Relaxed point defects in K2Ti6O13 (C2/m)

Each is one defect in a periodic cell, named by the atoms that it adds and removes. Nearby atoms may have rearranged, and its site needn't be the most stable one. Unless it was free, the lattice is the bulk crystal's, which may come from another functional.

One Ti vacancy (K6O39Ti17, charge -4), loosely relaxed in r2SCAN:
62
Lattice="-7.8128 -5.6798 0.0077 -7.8128 5.6799 0.0077 1.5477 -3.7866 -9.0062" pbc="T T T"
O -6.36 -1.893 -8.874
Ti -4.519 -1.896 -8.276
O -9.001 -5.716 -8.235
Ti -4.636 -5.661 -8.162
O -1.197 -3.781 -8.244
O -9.062 -1.857 -8.231
Ti -12.455 -3.819 -8.142
O -12.07 -1.879 -7.998
O -4.21 -3.814 -7.916
O -4.202 0.012 -7.94
Ti -2.434 -3.794 -6.967
K -7.357 -7.582 -6.856
Ti -10.242 -5.661 -6.949
O -10.647 -3.786 -6.876
K -7.382 -3.779 -6.888
Ti -10.269 -1.906 -6.947
O -2.898 -5.678 -6.796
O -2.925 -1.9 -6.829
K -7.342 0 -6.838
O -5.487 1.914 -6.479
O -5.531 -5.68 -6.359
O -5.6 -1.921 -6.247
O -8.985 -5.72 -5.531
O -1.134 -3.777 -5.538
O -8.994 -1.868 -5.529
Ti -4.275 -5.676 -5.061
O -3.734 -3.789 -5.142
O -11.607 -1.879 -5.129
Ti -4.309 -1.892 -5.079
O -3.787 -0.01 -5.139
Ti -12.188 -3.788 -4.959
O -10.325 -3.786 -3.972
Ti -9.855 -1.947 -3.873
O -10.313 0.012 -3.855
Ti -2.052 0.047 -3.879
Ti -9.8 1.905 -3.898
O -2.48 -1.903 -3.845
O -5.584 1.89 -3.795
O -5.098 -1.912 -3.417
O -12.928 0.021 -3.446
O -8.526 -5.649 -2.658
O -8.53 -1.907 -2.644
O -8.551 1.888 -2.591
O -11.054 -1.839 -2.159
O -3.238 -0.056 -2.175
K -6.596 0.037 -2.213
O -11.152 1.895 -2.195
K -6.589 3.736 -2.2
K -6.683 -3.783 -2.09
Ti -3.774 -1.863 -2.017
Ti -11.578 -0.022 -2.006
O -2.026 -1.918 -0.984
O -9.855 0.031 -0.953
Ti -9.524 -1.964 -0.907
Ti -1.68 0.052 -0.925
O -9.439 -3.791 -0.815
O -12.837 0.001 -0.756
Ti -9.432 1.898 -0.822
O -5.342 1.87 -0.776
O -5.03 -1.872 -0.729
O -7.773 5.518 -0.059
O -7.782 -1.747 -0.007

One Ti vacancy (K6O39Ti17, charge -3, atomic moments summing to 0.8 μB), loosely relaxed in r2SCAN:
62
Lattice="-7.8128 -5.6798 0.0077 -7.8128 5.6799 0.0077 1.5477 -3.7866 -9.0062" pbc="T T T"
O -6.327 -1.906 -8.897
O -8.988 -5.729 -8.232
Ti -4.642 -5.67 -8.18
Ti -12.458 -3.798 -8.168
O -1.186 -3.766 -8.239
O -9.052 -1.86 -8.232
Ti -4.634 -1.894 -8.062
O -4.203 -3.761 -8.005
O -12.097 -1.883 -8.006
O -4.2 -0.045 -8.03
Ti -2.418 -3.787 -6.963
Ti -10.22 -5.67 -6.947
O -10.652 -3.798 -6.904
K -7.407 -3.789 -6.875
Ti -10.268 -1.909 -6.948
K -7.326 -7.585 -6.823
O -2.904 -5.667 -6.824
O -2.928 -1.9 -6.786
K -7.369 0.005 -6.818
O -5.47 1.85 -6.498
O -5.517 -5.639 -6.391
O -5.581 -1.92 -6.267
O -8.987 -5.716 -5.532
O -1.138 -3.776 -5.54
O -9.005 -1.873 -5.538
O -11.614 -1.882 -5.156
Ti -4.275 -5.675 -5.07
O -3.742 -3.786 -5.147
O -3.79 -0.015 -5.14
Ti -12.191 -3.792 -4.96
Ti -4.287 -1.892 -5.037
O -10.332 -3.786 -3.979
Ti -9.859 -1.946 -3.874
O -10.321 0.01 -3.864
Ti -2.059 0.051 -3.877
Ti -9.803 1.896 -3.896
O -2.501 -1.905 -3.849
O -5.571 1.898 -3.778
O -12.93 0.013 -3.459
O -5.109 -1.905 -3.414
O -8.536 -5.664 -2.661
O -8.536 -1.894 -2.651
O -8.553 1.889 -2.591
O -11.064 -1.844 -2.162
O -3.253 -0.051 -2.168
K -6.589 0.055 -2.18
O -11.149 1.893 -2.195
K -6.597 3.736 -2.186
K -6.693 -3.788 -2.126
Ti -3.767 -1.862 -2.007
Ti -11.584 -0.03 -2.017
O -2.032 -1.922 -0.983
O -9.864 0.032 -0.958
Ti -9.522 -1.963 -0.913
Ti -1.681 0.06 -0.926
O -9.444 -3.788 -0.838
O -12.845 -0.012 -0.764
Ti -9.45 1.891 -0.83
O -5.029 -1.872 -0.729
O -5.166 1.909 -0.628
O -7.774 5.535 -0.068
O -7.777 -1.748 -0.027

One interstitial O atom (K6O40Ti18, charge -2), loosely relaxed in r2SCAN:
64
Lattice="-7.8128 -5.6798 0.0077 -7.8128 5.6799 0.0077 1.5477 -3.7866 -9.0062" pbc="T T T"
O -6.286 -8.306 -8.976
O -6.284 -5.51 -8.993
O -6.288 -2.039 -8.981
O -6.272 0.749 -8.991
Ti -12.76 -3.777 -8.288
Ti -4.63 -5.668 -8.153
O -8.971 -5.633 -8.165
O -1.085 -3.775 -8.188
O -8.992 -1.89 -8.19
Ti -4.622 -1.869 -8.155
O -4.147 -3.767 -7.968
O -11.958 -1.819 -7.945
O -4.124 -0.041 -7.946
Ti -2.398 -3.77 -6.977
Ti -10.291 -1.903 -6.968
Ti -10.276 -5.636 -6.946
O -2.87 -5.648 -6.784
O -10.677 -3.768 -6.75
K -7.386 -3.76 -6.798
O -2.845 -1.891 -6.791
K -7.401 -7.495 -6.649
K -7.394 -0.046 -6.642
O -5.512 -5.637 -6.384
O -5.498 -1.897 -6.385
O -5.537 1.899 -6.44
O -1.139 -3.774 -5.487
O -8.972 -1.884 -5.475
O -8.963 -5.649 -5.433
Ti -4.277 -5.646 -5.072
Ti -12.103 -3.77 -5.104
O -3.754 -3.766 -5.14
O -11.594 -1.868 -5.146
Ti -4.268 -1.875 -5.065
O -3.756 0.017 -5.145
Ti -9.854 -1.869 -3.906
Ti -2.02 0.026 -3.858
Ti -9.843 1.904 -3.895
O -10.364 -3.761 -3.82
O -2.525 -1.875 -3.825
O -10.363 0.022 -3.833
O -5.165 -5.649 -3.487
O -5.152 -1.873 -3.496
O -5.158 1.91 -3.532
O -8.624 -1.851 -2.584
O -8.606 1.893 -2.586
O -8.589 -5.646 -2.515
K -6.723 -3.702 -2.311
K -6.714 3.747 -2.328
O -11.266 -1.855 -2.175
K -6.734 0.016 -2.17
O -3.465 0.021 -2.235
O -11.247 1.9 -2.181
Ti -3.833 -1.843 -2.007
Ti -11.72 0.022 -1.989
Ti -3.84 1.888 -2.019
O -9.995 -3.709 -1.014
O -2.161 -1.928 -1.03
O -9.973 0.02 -1.001
Ti -9.503 -1.884 -0.816
O -5.126 -1.853 -0.779
O -13.028 0.024 -0.774
Ti -9.494 1.917 -0.817
O -5.147 1.892 -0.801
Ti -1.34 0.006 -0.659

One interstitial O atom (K6O40Ti18, charge -1, atomic moments summing to 0.9 μB), loosely relaxed in r2SCAN:
64
Lattice="-7.8128 -5.6798 0.0077 -7.8128 5.6799 0.0077 1.5477 -3.7866 -9.0062" pbc="T T T"
O -6.285 -8.457 -8.992
O -6.285 -5.591 -8.985
O -6.287 -1.942 -8.987
O -6.289 0.926 -8.98
O -9.001 -5.65 -8.204
Ti -12.594 -3.767 -8.19
O -1.162 -3.768 -8.222
O -9.008 -1.884 -8.214
Ti -4.632 -5.67 -8.134
Ti -4.631 -1.865 -8.135
O -4.201 -3.767 -7.965
O -11.99 -1.847 -7.939
O -4.17 -0.008 -7.948
Ti -10.27 -5.646 -6.958
Ti -2.428 -3.77 -6.974
Ti -10.274 -1.894 -6.965
O -2.893 -5.657 -6.797
O -10.73 -3.769 -6.802
K -7.377 -3.767 -6.807
O -2.886 -1.883 -6.804
K -7.397 -7.519 -6.682
K -7.401 -0.023 -6.673
O -5.516 -5.653 -6.372
O -5.51 -1.886 -6.376
O -5.533 1.905 -6.4
O -8.971 -5.643 -5.486
O -1.159 -3.77 -5.513
O -8.979 -1.9 -5.5
Ti -4.281 -5.655 -5.06
Ti -12.102 -3.772 -5.07
O -3.768 -3.767 -5.134
O -11.591 -1.876 -5.133
Ti -4.278 -1.872 -5.059
O -3.759 0.018 -5.14
Ti -9.844 -1.876 -3.91
Ti -2.014 0.02 -3.897
Ti -9.84 1.907 -3.906
O -10.357 -3.769 -3.828
O -2.53 -1.873 -3.835
O -10.351 0.018 -3.833
O -5.141 -1.848 -3.468
O -12.959 0.02 -3.452
O -5.148 1.892 -3.482
O -8.583 -5.654 -2.567
O -8.611 -1.862 -2.592
O -8.604 1.906 -2.595
K -6.719 -3.723 -2.295
K -6.719 3.767 -2.28
O -11.233 -1.867 -2.163
K -6.745 0.019 -2.158
O -3.388 0.02 -2.165
O -11.227 1.908 -2.169
Ti -3.846 -1.855 -2.004
Ti -11.689 0.02 -1.992
Ti -3.85 1.897 -2.012
O -9.95 -3.739 -1.019
O -2.131 -1.9 -1.028
O -9.916 0.019 -1
Ti -9.488 -1.882 -0.832
O -5.111 -1.863 -0.753
Ti -1.528 0.023 -0.778
Ti -9.489 1.921 -0.834
O -5.116 1.9 -0.763
O -12.955 0.02 -0.744

One interstitial K atom (K7O39Ti18, charge +1), loosely relaxed in r2SCAN:
64
Lattice="-7.8128 -5.6798 0.0077 -7.8128 5.6799 0.0077 1.5477 -3.7866 -9.0062" pbc="T T T"
O -9.077 -5.657 -8.329
O -1.244 -3.809 -8.322
O -9.038 -1.894 -8.299
Ti -4.654 -5.678 -8.192
Ti -12.465 -3.764 -8.13
Ti -4.661 -1.927 -8.123
O -4.274 -3.801 -7.997
O -12.066 -1.885 -8.014
O -4.29 0.008 -8.021
K -7.412 -7.562 -7.364
Ti -10.284 -5.685 -7.044
Ti -2.443 -3.789 -7.023
Ti -10.269 -1.889 -7.019
O -2.932 -5.676 -6.857
O -10.754 -3.788 -6.851
O -2.946 -1.897 -6.873
K -7.396 -3.803 -6.841
K -7.377 0.011 -6.828
O -5.557 -5.759 -6.399
O -5.544 -1.906 -6.412
O -5.554 1.974 -6.382
O -8.996 -5.75 -5.597
O -1.172 -3.726 -5.584
O -8.979 -1.892 -5.597
O -3.793 -3.789 -5.187
O -11.573 -1.892 -5.18
O -3.802 0.004 -5.182
Ti -4.284 -5.67 -5.125
Ti -12.089 -3.788 -5.086
Ti -4.305 -1.895 -5.087
K 0.748 -1.893 -4.559
Ti -9.835 -1.889 -3.996
Ti -2.051 0.002 -3.992
Ti -9.856 1.888 -3.951
O -10.338 -3.788 -3.896
O -2.569 -1.893 -3.898
O -10.348 0.005 -3.893
O -5.162 -1.891 -3.484
O -12.972 -0.063 -3.494
O -5.146 1.967 -3.481
O -8.589 -5.761 -2.692
O -8.6 -1.877 -2.669
O -8.584 1.973 -2.678
K -6.769 -3.794 -2.256
O -11.196 -1.888 -2.198
K -6.747 0.018 -2.241
O -3.388 0.004 -2.228
O -11.212 1.892 -2.224
Ti -3.876 -1.895 -2.063
Ti -11.696 0.004 -2.057
Ti -3.859 1.9 -2.032
K -6.724 3.777 -1.724
O -9.852 -3.795 -1.058
O -2.079 -1.901 -1.065
O -9.868 0.016 -1.083
Ti -9.481 -1.859 -0.958
Ti -1.676 -0.025 -0.946
Ti -9.487 1.894 -0.889
O -5.106 -1.893 -0.784
O -12.898 0.027 -0.757
O -5.063 1.869 -0.747
O -7.851 -1.874 -0.04
O -0.032 -0.005 -0.042
O -7.837 1.878 -0.035

One interstitial Ti atom (K6O39Ti19, charge +4), loosely relaxed in r2SCAN:
64
Lattice="-7.8128 -5.6798 0.0077 -7.8128 5.6799 0.0077 1.5477 -3.7866 -9.0062" pbc="T T T"
Ti -1.789 -1.914 -8.633
O -9.02 -1.921 -8.268
O -9.068 -5.847 -8.223
Ti -12.456 -3.8 -8.198
O -1.241 -3.647 -8.22
Ti -4.675 -5.695 -8.131
O -12.066 -1.905 -8
Ti -4.747 -1.919 -8.038
O -4.222 -0.031 -7.959
O -4.224 -3.777 -7.93
Ti -10.258 -1.894 -7.023
O -2.768 -1.899 -6.926
O -2.902 -5.717 -6.823
Ti -10.34 -5.574 -6.812
Ti -2.522 -3.923 -6.78
O -10.762 -3.768 -6.809
K -7.379 -0.026 -6.761
K -7.36 -3.795 -6.746
O -5.506 -5.677 -6.387
O -5.489 -1.899 -6.35
O -5.55 1.863 -6.438
K -7.281 -7.575 -6.099
O -9.005 -1.915 -5.574
O -8.991 -5.607 -5.516
O -8.989 1.808 -5.488
Ti -12.147 -3.763 -5.175
O -3.755 -3.785 -5.173
O -3.754 -0.018 -5.193
O -11.615 -1.906 -5.146
Ti -4.327 -5.708 -5.034
Ti -4.295 -1.906 -4.96
Ti -9.834 -1.866 -3.986
O -10.381 -3.797 -3.85
O -2.538 -1.905 -3.872
Ti -2.02 -0.039 -3.914
Ti -9.824 1.865 -3.854
O -10.375 -0.014 -3.839
O -5.222 1.881 -3.536
O -5.161 -1.902 -3.422
O -12.981 -0.016 -3.434
O -8.567 -5.712 -2.619
O -8.586 -1.903 -2.645
O -8.588 1.898 -2.575
Ti -3.849 1.889 -2.372
K -6.73 -3.799 -2.223
O -11.197 -1.924 -2.209
K -6.726 -0.004 -2.203
O -3.366 -0.002 -2.228
O -11.193 1.884 -2.16
K -6.705 3.75 -2.12
Ti -3.869 -1.904 -1.968
Ti -11.685 -0.017 -2.029
O -9.865 -3.805 -1.001
O -2.08 -1.903 -0.979
Ti -9.375 -1.808 -0.967
O -9.88 -0.022 -0.999
Ti -1.574 -0.12 -0.937
Ti -9.477 1.865 -0.842
O -5.066 -1.859 -0.704
O -12.883 -0.045 -0.731
O -4.818 1.866 -0.689
O -7.827 -1.835 -0.02
O -7.812 1.871 -0.012
O -7.82 5.58 -0.036

O in place of one K atom (K5O40Ti18, charge +1), loosely relaxed in r2SCAN:
63
Lattice="-7.8128 -5.6798 0.0077 -7.8128 5.6799 0.0077 1.5477 -3.7866 -9.0062" pbc="T T T"
O -6.291 -9.424 -8.985
O -1.21 -3.771 -8.255
O -9.073 -1.832 -8.306
Ti -4.667 -5.64 -8.112
Ti -12.45 -3.706 -8.147
Ti -4.683 -1.953 -8.109
O -4.229 -3.774 -7.982
O -12.081 -1.868 -7.98
O -4.192 0.008 -8.016
O -8.796 -5.828 -7.931
Ti -2.43 -3.782 -6.956
Ti -10.239 -1.863 -6.992
Ti -10.492 -5.645 -6.917
K -7.267 -7.684 -6.767
O -2.924 -5.662 -6.815
O -8.5 -4.96 -6.761
O -10.792 -3.745 -6.84
O -2.919 -1.888 -6.824
K -7.375 -0.063 -6.801
O -5.518 -5.682 -6.401
O -5.488 -1.841 -6.38
O -5.508 1.825 -6.378
O -8.782 -5.857 -5.612
O -8.993 -1.839 -5.567
O -1.157 -3.804 -5.548
O -3.683 0.026 -5.215
Ti -4.312 -5.647 -5.072
O -3.76 -3.766 -5.143
Ti -12.108 -3.736 -5.057
O -11.593 -1.873 -5.128
Ti -4.265 -1.907 -5.067
Ti -9.839 -1.86 -3.988
O -10.289 -3.774 -3.904
O -2.442 -1.846 -3.9
Ti -9.805 1.901 -3.915
O -10.354 0.014 -3.843
Ti -2.021 0.037 -3.799
O -5.069 -1.82 -3.444
O -12.952 0.01 -3.442
O -5.106 1.887 -3.445
O -8.547 -5.604 -2.603
O -8.576 -1.858 -2.645
O -8.588 1.873 -2.603
K -6.69 -3.732 -2.295
O -11.194 -1.876 -2.164
K -6.697 0.02 -2.209
O -3.303 0.035 -2.223
O -11.181 1.914 -2.181
K -6.75 3.792 -2.181
Ti -3.823 -1.891 -1.986
Ti -11.673 0.012 -2.023
Ti -3.853 1.945 -1.984
O -9.897 -3.718 -0.955
Ti -9.366 -1.858 -0.964
O -2.008 -1.86 -1.034
O -9.899 -0.016 -0.974
Ti -1.669 0.022 -0.804
Ti -9.465 1.885 -0.834
O -5.025 -1.862 -0.721
O -12.903 0.013 -0.74
O -5.066 1.9 -0.728
O -7.768 -1.885 -0.086
O -7.818 1.942 -0.017

O in place of one K atom (K5O40Ti18, charge +3, atomic moments summing to 1.7 μB), loosely relaxed in r2SCAN:
63
Lattice="-7.8128 -5.6798 0.0077 -7.8128 5.6799 0.0077 1.5477 -3.7866 -9.0062" pbc="T T T"
O -6.261 -5.662 -8.923
O -6.277 -1.865 -8.916
O -9.099 -5.89 -8.349
Ti -4.505 -5.665 -8.334
O -1.205 -3.707 -8.29
Ti -4.527 -1.922 -8.342
O -9.091 -1.81 -8.292
Ti -12.478 -3.797 -8.144
O -4.153 -3.789 -8.086
O -12.132 -1.858 -7.933
O -4.31 -0.049 -7.937
Ti -10.275 -5.681 -6.981
Ti -2.409 -3.785 -6.971
Ti -10.258 -1.905 -6.977
K -7.279 -7.455 -6.756
O -3.028 -5.659 -6.841
O -10.761 -3.8 -6.843
O -3.027 -1.917 -6.847
K -7.29 -0.132 -6.751
O -5.556 1.888 -6.413
O -5.722 -4.942 -6.204
O -6.411 -3.776 -6.214
O -5.709 -2.611 -6.225
O -9.038 -5.732 -5.572
O -1.103 -3.793 -5.563
O -9.04 -1.844 -5.535
O -11.659 -1.852 -5.165
O -3.824 -0.037 -5.198
Ti -12.131 -3.775 -5.134
O -3.626 -3.785 -5.112
Ti -4.123 -1.929 -4.986
Ti -4.127 -5.645 -4.945
O -10.39 -3.78 -3.872
Ti -9.819 -1.924 -3.905
O -2.515 -1.885 -3.854
O -10.323 -0.004 -3.853
Ti -2.006 0.052 -3.942
Ti -9.712 1.881 -3.913
O -5.088 -1.916 -3.502
O -12.909 0.03 -3.451
O -5.158 1.894 -3.515
O -8.615 -5.578 -2.61
O -8.611 -1.948 -2.564
O -8.552 1.878 -2.562
K -6.719 -0.037 -2.36
K -6.705 -3.788 -2.303
K -6.757 3.839 -2.285
O -11.209 -1.888 -2.206
O -3.384 0.009 -2.206
O -11.158 1.889 -2.187
Ti -3.882 1.916 -2.164
Ti -3.764 -1.913 -2.064
Ti -11.654 0.004 -1.954
O -2.042 -1.898 -1.054
O -9.841 -3.764 -1.017
O -9.881 0.004 -0.973
O -5.108 -1.931 -0.86
O -5.145 1.922 -0.876
Ti -9.415 -1.81 -0.787
Ti -1.648 -0.071 -0.842
Ti -9.438 1.87 -0.779
O -12.891 -0.001 -0.708
O -7.829 5.626 -0.024

O in place of one K atom (K5O40Ti18, charge -1), loosely relaxed in r2SCAN:
63
Lattice="-7.8128 -5.6798 0.0077 -7.8128 5.6799 0.0077 1.5477 -3.7866 -9.0062" pbc="T T T"
O -1.197 -3.78 -8.279
O -9.041 -1.823 -8.294
O -8.984 -5.698 -8.246
Ti -4.64 -5.646 -8.141
Ti -12.385 -3.785 -8.142
Ti -4.611 -1.873 -8.125
O -4.222 -3.761 -8.013
O -12.06 -1.873 -7.993
O -4.115 0.021 -7.997
K -7.222 -7.616 -7.053
Ti -2.429 -3.763 -6.995
Ti -10.231 -1.878 -6.988
Ti -10.155 -5.648 -6.936
O -10.753 -3.74 -6.86
O -2.92 -1.893 -6.859
O -2.922 -5.655 -6.833
K -7.385 -0.04 -6.815
O -5.517 -5.67 -6.419
O -5.48 -1.809 -6.404
O -5.503 1.84 -6.39
O -1.158 -3.761 -5.562
O -8.827 -6.368 -5.488
O -8.819 -4.907 -5.534
O -9.003 -1.826 -5.547
O -3.774 -3.757 -5.166
O -3.646 0.028 -5.175
Ti -4.309 -5.647 -5.097
Ti -12.086 -3.763 -5.072
O -11.608 -1.873 -5.149
Ti -4.264 -1.868 -5.084
Ti -9.837 -1.859 -3.94
O -10.371 0.031 -3.853
Ti -1.97 0.041 -3.927
Ti -9.824 1.92 -3.937
O -10.365 -3.731 -3.806
O -2.546 -1.889 -3.818
O -5.124 -1.819 -3.474
O -12.956 0.022 -3.463
O -5.131 1.881 -3.471
O -8.542 -5.648 -2.633
O -8.598 -1.838 -2.633
O -8.589 1.9 -2.632
K -6.725 -3.726 -2.276
O -11.203 -1.864 -2.161
K -6.721 0.025 -2.176
O -3.312 0.026 -2.232
O -11.203 1.916 -2.179
K -6.722 3.786 -2.215
Ti -3.825 -1.872 -2.044
Ti -11.663 0.029 -2.044
Ti -3.825 1.92 -2.038
O -2.021 -1.869 -1.052
O -9.833 -3.768 -1.025
O -9.864 0.026 -1.03
Ti -9.453 -1.848 -0.854
Ti -1.626 0.015 -0.87
O -5.049 -1.854 -0.761
O -12.908 0.032 -0.777
Ti -9.444 1.908 -0.839
O -5.058 1.893 -0.772
O -7.79 -1.916 -0.068
O -7.79 1.999 -0.038
O -7.806 5.665 0

O in place of one K atom (K5O40Ti18, charge -3), loosely relaxed in r2SCAN:
63
Lattice="-7.8128 -5.6798 0.0077 -7.8128 5.6799 0.0077 1.5477 -3.7866 -9.0062" pbc="T T T"
O -6.147 -6.282 -8.981
O -6.133 -1.393 -8.935
O -6.312 1.886 -8.902
Ti -4.607 -5.718 -8.157
O -8.889 -5.706 -8.143
Ti -12.428 -3.781 -8.136
O -1.17 -3.751 -8.133
O -8.865 -1.914 -8.134
Ti -4.582 -1.857 -8.098
O -4.143 -3.768 -7.939
O -11.883 -1.926 -7.941
O -4.072 0.05 -7.935
Ti -10.145 -5.646 -6.889
Ti -2.444 -3.782 -6.902
Ti -10.145 -1.913 -6.894
K -7.344 -7.567 -6.76
O -2.854 -5.69 -6.8
O -10.626 -3.776 -6.764
O -2.836 -1.87 -6.775
K -7.343 -0.009 -6.803
O -5.507 -5.681 -6.451
O -5.469 -1.852 -6.371
O -5.48 1.886 -6.367
O -8.916 -5.742 -5.429
O -8.966 -1.789 -5.393
O -8.972 1.865 -5.386
Ti -4.323 -5.674 -5.11
O -3.763 -3.779 -5.14
O -11.572 -1.892 -5.143
O -3.704 0.013 -5.125
Ti -12.071 -3.785 -5.028
Ti -4.268 -1.874 -5.039
Ti -2 0.004 -3.861
O -10.301 -3.768 -3.811
Ti -9.895 -1.861 -3.826
O -2.506 -1.905 -3.779
O -10.459 0.008 -3.808
Ti -9.888 1.867 -3.809
O -5.315 -5.704 -3.61
O -5.138 -1.819 -3.486
O -5.149 1.858 -3.493
O -8.576 -5.666 -2.545
O -8.682 -1.744 -2.474
O -8.699 1.727 -2.427
O -3.629 -3.785 -2.306
K -6.789 -3.697 -2.314
O -11.422 -1.893 -2.316
K -6.59 0.004 -2.295
O -3.387 0.019 -2.189
K -6.823 3.709 -2.193
Ti -11.86 0.005 -2.096
Ti -3.769 -1.928 -1.953
Ti -3.787 1.943 -1.957
O -9.938 -3.769 -0.99
O -2.146 -1.836 -0.973
O -10.36 -0.042 -0.995
O -13.162 0.004 -0.867
O -5.103 -1.851 -0.758
Ti -1.699 0.012 -0.801
O -5.083 1.893 -0.739
Ti -9.246 -1.623 -0.614
Ti -9.196 1.446 -0.561
O -8.207 -0.071 -0.123

O in place of one K atom (K5O40Ti18, charge +2, atomic moments summing to 0.9 μB), loosely relaxed in r2SCAN:
63
Lattice="-7.8128 -5.6798 0.0077 -7.8128 5.6799 0.0077 1.5477 -3.7866 -9.0062" pbc="T T T"
O -6.27 -5.714 -8.952
O -6.266 -1.858 -8.931
O -9.107 -5.749 -8.315
Ti -4.526 -5.666 -8.33
O -1.214 -3.783 -8.272
Ti -4.51 -1.913 -8.341
O -9.1 -1.829 -8.299
Ti -12.492 -3.785 -8.129
O -4.174 -3.79 -8.088
O -12.15 -1.854 -7.925
O -4.326 -0.034 -7.944
Ti -10.269 -5.659 -6.993
Ti -2.415 -3.792 -6.982
Ti -10.265 -1.905 -6.978
K -7.306 -7.458 -6.794
O -3.038 -5.662 -6.835
O -10.781 -3.784 -6.821
O -3.041 -1.913 -6.842
K -7.313 -0.115 -6.799
O -5.568 1.889 -6.397
O -5.732 -4.968 -6.219
O -6.436 -3.798 -6.227
O -5.745 -2.626 -6.221
O -9.033 -5.74 -5.573
O -1.103 -3.787 -5.562
O -9.035 -1.838 -5.555
O -11.67 -1.845 -5.165
O -3.853 -0.039 -5.174
Ti -12.133 -3.779 -5.107
O -3.636 -3.788 -5.11
Ti -4.132 -1.924 -4.971
Ti -4.133 -5.649 -4.935
O -10.365 -3.779 -3.88
Ti -9.798 -1.914 -3.907
O -2.522 -1.898 -3.854
O -10.322 0.004 -3.86
Ti -1.998 0.038 -3.948
Ti -9.709 1.88 -3.916
O -5.092 -1.939 -3.487
O -5.12 1.909 -3.483
O -12.905 0.033 -3.432
O -8.591 -5.682 -2.651
O -8.581 -1.882 -2.61
O -8.541 1.884 -2.574
K -6.696 -0.02 -2.351
K -6.745 -3.8 -2.289
O -11.181 -1.881 -2.203
O -3.378 -0.004 -2.217
O -11.149 1.884 -2.182
K -6.725 3.816 -2.243
Ti -3.794 1.91 -2.117
Ti -3.74 -1.918 -2.042
Ti -11.634 0.007 -1.935
O -9.86 -3.787 -1.065
O -2.046 -1.889 -1.05
O -9.858 -0.004 -0.998
O -5.108 -1.934 -0.85
Ti -1.657 0.023 -0.869
O -5.109 1.922 -0.856
Ti -9.449 -1.889 -0.805
Ti -9.438 1.869 -0.787
O -12.88 0.007 -0.693
O -7.833 -5.673 -0.029

O in place of one K atom (K5O40Ti18, charge +4, atomic moments summing to 0.8 μB), loosely relaxed in r2SCAN:
63
Lattice="-7.8128 -5.6798 0.0077 -7.8128 5.6799 0.0077 1.5477 -3.7866 -9.0062" pbc="T T T"
O -6.261 -5.69 -8.919
O -6.275 -1.836 -8.908
O -9.104 -5.844 -8.358
Ti -4.503 -5.67 -8.335
O -1.211 -3.689 -8.307
O -9.107 -1.858 -8.327
Ti -4.52 -1.913 -8.34
Ti -12.485 -3.795 -8.147
O -4.152 -3.787 -8.078
O -12.129 -1.858 -7.921
O -4.304 -0.043 -7.931
Ti -10.283 -5.679 -6.964
Ti -2.404 -3.777 -6.971
O -2.989 -5.661 -6.864
O -10.735 -3.796 -6.868
Ti -10.285 -1.914 -6.944
O -3.021 -1.911 -6.848
K -7.27 -7.451 -6.725
K -7.281 -0.13 -6.717
O -5.538 1.886 -6.411
O -5.706 -4.949 -6.218
O -6.403 -3.788 -6.227
O -5.711 -2.624 -6.219
O -9.038 -5.726 -5.564
O -1.104 -3.787 -5.56
O -9.046 -1.852 -5.539
O -11.645 -1.853 -5.18
O -3.814 -0.032 -5.194
Ti -12.129 -3.779 -5.117
O -3.624 -3.789 -5.123
Ti -4.135 -5.646 -4.958
Ti -4.123 -1.931 -4.99
O -10.386 -3.775 -3.866
Ti -9.824 -1.919 -3.902
O -2.512 -1.892 -3.853
O -10.334 -0.004 -3.856
Ti -2.013 0.053 -3.943
Ti -9.726 1.877 -3.923
O -5.087 -1.919 -3.508
O -12.92 0.021 -3.466
O -5.16 1.906 -3.512
O -8.62 -5.591 -2.595
O -8.615 -1.9 -2.553
O -8.563 1.836 -2.548
K -6.697 -0.034 -2.363
K -6.723 -3.783 -2.341
K -6.763 3.827 -2.298
O -11.207 -1.884 -2.203
O -3.388 0.005 -2.206
O -11.165 1.885 -2.195
Ti -3.879 1.918 -2.159
Ti -3.779 -1.916 -2.07
Ti -11.682 0.006 -1.972
O -9.84 -3.774 -1.018
O -2.048 -1.905 -1.03
O -5.116 -1.927 -0.864
O -9.887 0.011 -0.937
O -5.143 1.92 -0.873
Ti -9.402 -1.847 -0.777
Ti -1.639 -0.059 -0.841
Ti -9.41 1.901 -0.789
O -12.905 0.002 -0.721
O -7.832 5.631 -0.013
